Relaxed surfaces of ScWB3 (Cmcm)

Miller indices refer to the conventional cell with roughly a = 3.3 Å, b = 19.3 Å, c = 3.1 Å. A slab's termination, or an adsorbate's site, needn't be the most stable one. Unless it was free, the lattice is the bulk crystal's, which may come from another functional.

A (010) slab (12 B, 4 Sc and 4 W atoms), relaxed in r2SCAN with the first 6 atoms held:
20
Lattice="3.1052 0 0 0 6.6519 0 0 0 24.5132" pbc="T T F"
B 0.776 1.663 11.085
B 0.776 4.989 11.085
B 2.329 1.663 12.048
B 2.329 4.989 12.048
W 0.776 0 12.778
W 0.776 3.326 12.778
Sc 0.776 0.003 7.401
B 2.329 1.499 8.432
B 2.329 5.15 8.427
B 0.776 1.642 9.182
B 0.776 5.009 9.176
Sc 2.329 3.326 10.145
Sc 2.329 6.651 10.258
W 2.329 4.978 14.448
W 2.329 1.661 14.57
B 0.776 0.041 15.294
B 0.776 3.28 15.292
B 2.329 3.368 16.103
B 2.329 6.603 16.102
Sc 0.776 4.986 17.064

A (010) slab with O added as an adsorbate (24 B, 1 O, 8 Sc and 8 W atoms), relaxed in r2SCAN with the first 26 atoms held:
41
Lattice="6.2105 0 0 0 6.6519 0 0 0 24.5132" pbc="T T F"
Sc 0.776 4.986 6.199
Sc 3.882 4.986 6.199
B 2.329 3.368 7.16
B 5.434 3.368 7.16
B 2.329 6.603 7.161
B 5.434 6.603 7.161
B 0.776 0.041 7.969
B 3.882 0.041 7.969
B 0.776 3.28 7.971
B 3.882 3.28 7.971
W 2.329 1.661 8.693
W 5.434 1.661 8.693
W 2.329 4.978 8.815
W 5.434 4.978 8.815
W 0.776 0 10.485
W 3.882 0 10.485
W 0.776 3.326 10.485
W 3.882 3.326 10.485
B 2.329 1.663 11.215
B 5.434 1.663 11.215
B 2.329 4.989 11.215
B 5.434 4.989 11.215
B 0.776 1.663 12.178
B 3.882 1.663 12.178
B 0.776 4.989 12.178
B 3.882 4.989 12.178
Sc 5.434 0.016 13
Sc 2.329 6.634 13.009
Sc 2.329 3.304 13.098
Sc 5.434 3.33 13.119
B 0.76 5.002 14.043
B 3.898 5.002 14.043
B 0.777 1.644 14.079
B 3.881 1.644 14.079
B 2.329 1.513 14.799
B 5.434 5.131 14.797
B 5.434 1.508 14.86
B 2.329 5.03 14.913
Sc 0.772 0 15.861
Sc 3.886 0 15.861
O 2.328 5.34 16.29

A (010) slab with O added as an adsorbate (24 B, 1 O, 8 Sc and 8 W atoms), relaxed in r2SCAN with the first 26 atoms held:
41
Lattice="6.2105 0 0 0 6.6519 0 0 0 24.5132" pbc="T T F"
Sc 0.776 0.003 6.151
Sc 3.882 0.003 6.151
B 2.329 1.499 7.182
B 5.434 1.499 7.182
B 2.329 5.15 7.177
B 5.434 5.15 7.177
B 0.776 1.642 7.932
B 3.882 1.642 7.932
B 0.776 5.009 7.926
B 3.882 5.009 7.926
Sc 2.329 3.326 8.895
Sc 5.434 3.326 8.895
Sc 2.329 6.651 9.008
Sc 5.434 6.651 9.008
B 0.776 1.663 9.835
B 3.882 1.663 9.835
B 0.776 4.989 9.835
B 3.882 4.989 9.835
B 2.329 1.663 10.798
B 5.434 1.663 10.798
B 2.329 4.989 10.798
B 5.434 4.989 10.798
W 0.776 0 11.528
W 3.882 0 11.528
W 0.776 3.326 11.528
W 3.882 3.326 11.528
W 2.329 4.965 13.196
W 5.434 5.018 13.187
W 2.329 1.638 13.312
W 5.434 1.639 13.324
B 0.761 3.302 13.967
B 3.897 3.302 13.967
B 0.777 0.041 14.051
B 3.881 0.042 14.051
B 5.434 3.384 14.82
B 2.329 3.268 14.932
B 2.329 6.598 14.855
B 5.434 6.634 14.884
Sc 0.779 4.951 15.818
Sc 3.879 4.952 15.817
O 2.329 3.649 16.308
